Relaxed structures: amorphous Fe60B28Co12

A learned potential made each cell by melting and quenching, and DFT then relaxed it at 0 K.

A cell of the glass, with its volume free (28 B, 12 Co and 60 Fe atoms), relaxed in r2SCAN:
100
Lattice="9.9338 0 0 0 9.9338 0 0 0 9.9338" pbc="T T T"
B 3.799 4.94 0.249
Co 1.733 4.894 0.386
Fe 3.15 2.616 0.46
Fe 9.488 2.941 0.544
Fe 5.41 3.473 0.715
Fe 8.702 8.357 0.761
Fe 7.518 4.459 0.85
B 6.502 7.916 0.939
Fe 2.898 6.929 1.01
Co 7.353 1.731 1.13
Fe 5.345 6.106 1.065
Co 4.652 8.489 1.512
Co 4.954 1.124 1.623
Fe 2.674 0.14 1.729
Fe 9.436 0.502 1.709
Fe 9.552 5.66 1.672
Fe 0.915 8.238 1.974
B 1.07 1.71 2.078
Fe 3.537 4.52 2.258
Fe 7.493 6.728 2.331
Co 6.886 9.333 2.31
Fe 1.17 3.755 2.395
B 6.874 3.237 2.452
B 4.872 2.883 2.619
B 4.06 6.647 2.652
B 8.826 8.753 2.773
Co 8.916 2.699 2.858
B 7.869 4.685 2.935
Co 2.843 2.179 3.032
Co 5.807 4.934 3.026
Fe 1.792 6.154 3.101
B 4.993 9.67 3.066
Fe 6.401 1.517 3.519
Fe 3.281 8.408 3.605
Fe 0.953 0.107 3.698
Fe 9.495 7.243 3.914
B 7.518 8.145 3.884
Fe 5.51 7.341 4.085
Fe 9.592 4.731 4.175
Fe 8.461 0.138 4.397
Fe 3.777 5.714 4.413
B 1.466 7.846 4.399
Fe 3.951 0.811 4.529
Fe 2.183 3.98 4.531
Fe 4.671 3.322 4.584
Fe 7.212 3.503 4.614
Fe 7.399 5.959 4.725
Co 6.064 9.513 4.813
Fe 9.46 2.346 5.113
B 5.548 5.142 5.133
Fe 1.864 1.804 5.492
Fe 1.102 5.94 5.608
Fe 2.223 9.345 5.704
B 0.193 0.52 5.763
B 9.049 6.442 5.795
B 4.341 8.792 5.774
Fe 0.013 8.449 5.923
Fe 3.015 7.139 5.979
Fe 7.594 8.101 5.954
Fe 5.991 1.707 6.148
B 0.875 3.679 6.093
B 3.914 2.405 6.201
B 7.89 2.634 6.476
Co 8.951 4.452 6.519
Fe 5.378 6.77 6.626
Fe 6.38 4.169 6.743
Fe 3.826 4.595 6.65
Fe 8.112 0.499 6.904
Fe 3.694 0.602 7.086
Co 5.717 9.23 7.206
Fe 7.671 6.217 7.356
B 9.793 6.389 7.456
B 3.844 8.35 7.569
Fe 0.97 0.225 7.726
Fe 9.811 2.475 7.656
Fe 2.336 2.644 7.671
Fe 1.446 4.949 7.692
Fe 1.514 7.767 7.7
B 6.934 7.962 8.011
B 6.05 0.985 8.119
Fe 9 8.333 8.236
Fe 4.694 2.639 8.253
Fe 3.317 6.381 8.51
Fe 7.379 2.699 8.573
B 7.395 4.723 8.642
B 3.198 4.227 8.737
Fe 5.421 5.079 8.729
B 2.83 1.01 8.84
Fe 9.387 4.815 9.005
B 1.122 3.394 9.152
Fe 5.143 7.705 9.15
Fe 8.886 0.684 9.293
Fe 4.498 0.154 9.374
Co 2.524 8.828 9.533
Fe 6.856 9.465 9.535
Fe 7.541 6.609 9.646
Fe 0.586 6.903 9.672
B 5.862 1.624 9.756
B 0.482 9.181 9.773
Fe 1.182 1.359 9.865

A cell of the glass, with its volume free (28 B, 12 Co and 60 Fe atoms), relaxed in r2SCAN:
100
Lattice="9.9666 0 0 0 9.9666 0 0 0 9.9666" pbc="T T T"
Fe 8.954 5.973 0.062
B 7.81 9.367 0.146
B 0.32 4.322 0.185
Fe 0.018 9.885 0.336
Fe 3.801 5.428 0.671
B 8.591 7.972 0.726
Fe 6.272 6.028 0.987
B 2.507 7.186 1.012
Fe 5.65 3.261 1.071
Co 6.667 0.826 1.166
Fe 2.498 9.299 1.347
Fe 1.373 1.788 1.522
Fe 8.595 2.124 1.508
Co 0.572 7.73 1.464
Fe 6.504 8.305 1.468
Fe 1.623 5.196 1.693
Fe 4.432 0.696 1.794
Co 9.499 4.23 2.099
Fe 4.336 7.455 2.138
Fe 3.391 3.174 2.236
B 4.989 5.08 2.254
Fe 8.49 9.579 2.293
Fe 8.53 6.725 2.419
B 0.688 9.745 2.353
Fe 7.213 4.316 2.485
Fe 6.793 1.916 3.31
B 3.733 9.312 3.251
Co 2.179 7.973 3.369
Co 2.093 0.77 3.545
Co 3.258 5.44 3.457
B 7.583 8.16 3.496
Fe 5.883 9.454 3.487
Fe 9.642 1.409 3.57
Fe 1.223 3.599 3.637
Fe 6.264 6.324 3.597
Fe 5.176 3.76 3.736
B 8.652 5.19 3.78
Fe 0.627 6.169 3.787
B 8.838 3.434 4.029
Fe 9.878 8.596 3.953
Fe 4.321 1.273 4.227
Fe 4.515 7.635 4.489
Co 3.121 3.205 4.926
B 2.737 6.828 4.94
B 6.584 8.026 4.891
Fe 7.891 9.724 4.976
Co 7.134 4.493 5.057
Fe 8.382 6.931 5.145
B 6.175 0.977 5.171
Co 8.041 2.054 5.342
Fe 3.051 9.291 5.336
Fe 0.387 0.306 5.665
Fe 9.438 4.854 5.693
Fe 4.351 5.245 5.661
Fe 0.478 2.759 5.789
Fe 1.807 5.257 5.758
Fe 5.662 2.882 5.879
Co 1.214 7.773 5.955
B 9.322 8.476 6.081
Fe 5.442 9.204 6.093
B 4.541 1.105 6.29
Fe 2.399 1.369 6.381
Fe 6.117 6.75 6.374
B 2.197 3.593 6.722
B 6.012 4.705 6.768
B 8.587 0.742 6.895
Fe 3.513 7.329 6.998
B 1.973 9.342 7.134
Fe 7.535 8.687 7.156
Fe 6.383 1.186 7.389
Fe 8.366 2.975 7.43
Fe 7.827 5.385 7.505
B 1.569 6.427 7.461
B 0.139 1.419 7.587
Fe 3.901 2.758 7.561
Fe 9.572 6.936 7.612
Co 3.892 9.781 7.799
B 1.466 2.584 7.864
B 5.402 8.027 7.883
Fe 0.012 9.311 7.869
Fe 0.423 4.487 7.973
Fe 2.991 5.074 8.057
Fe 6.098 3.569 8.45
Fe 5.228 5.849 8.428
Fe 8.267 0.937 8.928
Fe 2.056 0.883 8.969
Fe 7.084 7.425 9.112
Fe 1.99 8.413 9.054
Fe 5.889 9.631 9.228
B 4.312 3.954 9.302
B 7.042 5.305 9.294
Co 0.169 2.369 9.435
B 9.865 7.858 9.44
B 6.604 1.941 9.49
Fe 1.4 6.144 9.51
Fe 4.434 1.77 9.622
Fe 4.271 7.748 9.707
Fe 2.292 3.494 9.789
Fe 8.151 3.721 9.802
B 3.781 9.796 9.83

A cell of the glass, with its volume free (28 B, 12 Co and 60 Fe atoms), relaxed in r2SCAN:
100
Lattice="9.9524 0 0 0 9.9524 0 0 0 9.9524" pbc="T T T"
Fe 0.456 1.604 0.333
Co 7.674 6.339 0.343
B 2.71 1.305 0.572
Fe 1.76 7.904 0.585
B 0.138 9.373 0.551
Fe 5.468 2.788 0.718
B 4.297 4.626 0.668
Fe 3.692 9.296 0.746
B 8.385 4.572 0.901
Fe 7.916 8.575 0.891
Fe 0.031 6.201 1.119
Fe 0.31 3.841 1.207
Co 7.92 2.678 1.373
B 6.154 7.06 1.39
Co 6.314 0.701 1.455
Fe 4.009 6.783 1.475
Fe 2.297 5.174 1.575
Fe 6.313 4.85 1.66
Fe 8.88 0.535 1.999
Fe 1.54 0.192 2.107
Fe 4.134 1.085 2.336
B 0.192 2.076 2.35
Fe 2.261 2.609 2.338
Fe 9.876 8.288 2.393
B 1.793 7.09 2.474
Co 5.762 8.701 2.524
Co 4.154 4.064 2.658
Fe 7.803 6.816 2.884
Fe 8.35 4.489 3.102
Co 3.405 8.448 3.088
B 7.949 8.932 3.07
Fe 6.091 2.577 3.319
B 0.49 3.517 3.328
Co 5.448 6.422 3.298
Co 0.578 5.64 3.385
B 6.961 0.475 3.455
Fe 8.498 2.253 3.718
B 6.373 4.704 3.739
B 2.699 0.346 3.856
Fe 3.016 6.167 3.959
Fe 0.983 1.522 4.244
Fe 1.388 8.537 4.259
Fe 3.677 2.116 4.629
Fe 4.643 9.791 4.605
Fe 8.773 0.168 4.681
Fe 2.185 3.922 4.738
B 9.059 5.71 4.717
Fe 9.183 7.715 4.736
Fe 6.802 8.649 4.786
Fe 4.716 4.551 4.911
Fe 9.723 3.83 5.28
Fe 7.103 6.094 5.331
Fe 4.842 7.23 5.284
Fe 6.527 1.291 5.402
Fe 7.112 3.717 5.489
B 8.455 2.168 5.74
Fe 1.234 5.899 5.69
B 5.243 2.853 5.901
Fe 2.195 0.121 6.021
Fe 2.749 7.648 6.062
B 0.094 9.677 6.139
B 2.181 2.25 6.203
B 3.519 5.7 6.279
Co 0.292 1.682 6.534
B 6.343 7.645 6.518
B 4.104 9.071 6.504
Fe 4.179 1.178 6.828
Fe 9.182 5.924 6.836
Co 0.675 7.976 6.838
Fe 8.288 8.399 6.803
Fe 3.587 3.527 7.05
Fe 8.127 0.732 7.195
Fe 5.432 5.019 7.216
B 7.461 4.832 7.285
Co 8.606 3.244 7.491
Fe 5.963 9.465 7.467
Fe 1.179 3.896 7.617
Fe 4.543 7.28 7.661
Fe 6.083 2.46 7.794
Fe 7.105 6.752 8.116
Fe 2.111 1.567 8.303
Fe 2.982 9.069 8.302
Fe 0.251 9.795 8.345
B 9.742 1.94 8.438
Fe 1.411 6.632 8.499
Fe 3.267 5.32 8.698
B 7.644 9.016 8.699
B 4.83 3.933 8.969
Fe 9.324 5.129 8.999
Fe 9.305 7.72 9.06
Fe 6.993 4.127 9.244
Fe 4.608 1.075 9.284
Fe 7.532 1.173 9.462
B 3.635 7.438 9.481
B 8.944 3.09 9.56
B 1.363 4.827 9.621
Co 5.358 6.039 9.622
Fe 5.734 8.495 9.727
Fe 2.845 3.275 9.883
B 1.746 9.931 9.874

A cell of the glass, with its volume free (28 B, 12 Co and 60 Fe atoms), relaxed in r2SCAN:
100
Lattice="9.9392 0 0 0 9.9392 0 0 0 9.9392" pbc="T T T"
Fe 4.925 8.365 0.015
Fe 3.114 0.03 0.098
Fe 1.467 1.748 0.071
B 9.658 2.925 0.164
B 2.971 3.482 0.278
Fe 5.072 3.362 0.431
Fe 9.22 4.954 0.494
Fe 2.054 5.635 0.477
Co 7.317 7.135 0.75
Co 0.198 7.169 0.723
Fe 0.795 9.433 0.679
Co 7.646 2.634 0.764
Fe 5.491 0.97 0.978
B 7.6 0.661 1.11
Fe 1.272 3.644 1.458
Fe 6.822 4.966 1.532
Co 2.762 7.9 1.518
Fe 3.424 1.905 1.659
Co 8.643 8.973 1.658
Fe 9.642 1.413 1.883
Fe 4.747 6.487 1.906
B 4.119 9.483 1.884
Fe 6.209 8.839 2.157
B 0.487 5.398 2.265
Fe 3.889 4.126 2.419
B 0.817 8.11 2.397
Fe 8.912 3.704 2.485
Fe 8.705 6.569 2.641
Fe 2.112 0.078 2.693
B 1.54 2.056 2.682
Fe 6.174 2.818 2.747
Fe 2.393 5.97 3.016
Fe 7.563 0.806 3.148
B 5.671 4.848 3.314
B 7.44 4.73 3.448
Fe 4.752 0.761 3.472
B 7.858 8.648 3.541
Fe 6.527 6.831 3.59
B 2.015 8.148 3.703
Fe 4.133 8.224 3.712
Fe 1.123 3.844 3.794
Fe 9.9 9.206 3.954
Fe 0.562 6.814 4.217
Fe 2.837 2.087 4.305
B 3.072 4.128 4.334
Fe 0.337 1.583 4.397
Co 4.302 5.667 4.512
Fe 8.078 2.768 4.557
B 6.31 1.452 4.719
Fe 9.101 4.966 4.747
Fe 4.97 3.201 4.802
Fe 6.126 9.139 4.758
Fe 8.461 7.497 5.172
Fe 2.298 9.755 5.228
Fe 6.639 4.811 5.293
Fe 1.907 5.394 5.449
Fe 8.087 0.162 5.48
Fe 2.969 7.439 5.695
B 4.347 8.921 5.849
Fe 5.628 7.009 5.945
B 0.28 0.135 6.05
Fe 4.425 1.182 6.1
B 0.122 6.125 6.246
Fe 3.181 3.714 6.449
B 8.18 3.786 6.425
Co 6.734 2.369 6.517
B 7.219 8.151 6.508
Fe 1.735 1.852 6.606
B 3.923 5.685 6.557
Co 0.314 4.02 6.691
Fe 0.778 8.066 6.656
Fe 9.143 1.757 6.828
Fe 8.057 5.923 6.897
B 4.9 2.925 7.251
Fe 5.89 9.473 7.293
Fe 6.045 4.71 7.585
Fe 8.683 9.037 7.572
Fe 3.357 9.521 7.632
B 7.523 0.804 7.681
Fe 2.06 5.94 7.667
Fe 4.379 7.131 7.91
Fe 1.065 0.18 8.128
Co 6.813 7.353 8.339
B 0.294 2.323 8.362
Co 8.45 3.631 8.435
Fe 9.8 6.233 8.466
Fe 3.537 2.04 8.593
Co 3.788 4.579 8.594
Fe 6.208 1.984 8.752
B 0.229 8.326 8.829
Fe 1.378 3.936 8.853
B 4.911 0.335 8.977
Fe 2.195 7.884 9.008
B 7.625 5.583 9.11
Fe 8.869 1.047 9.338
B 6.825 4.058 9.533
Co 6.995 9.492 9.504
B 8.612 8.235 9.563
Fe 5.505 5.775 9.683
B 3.681 6.695 9.861
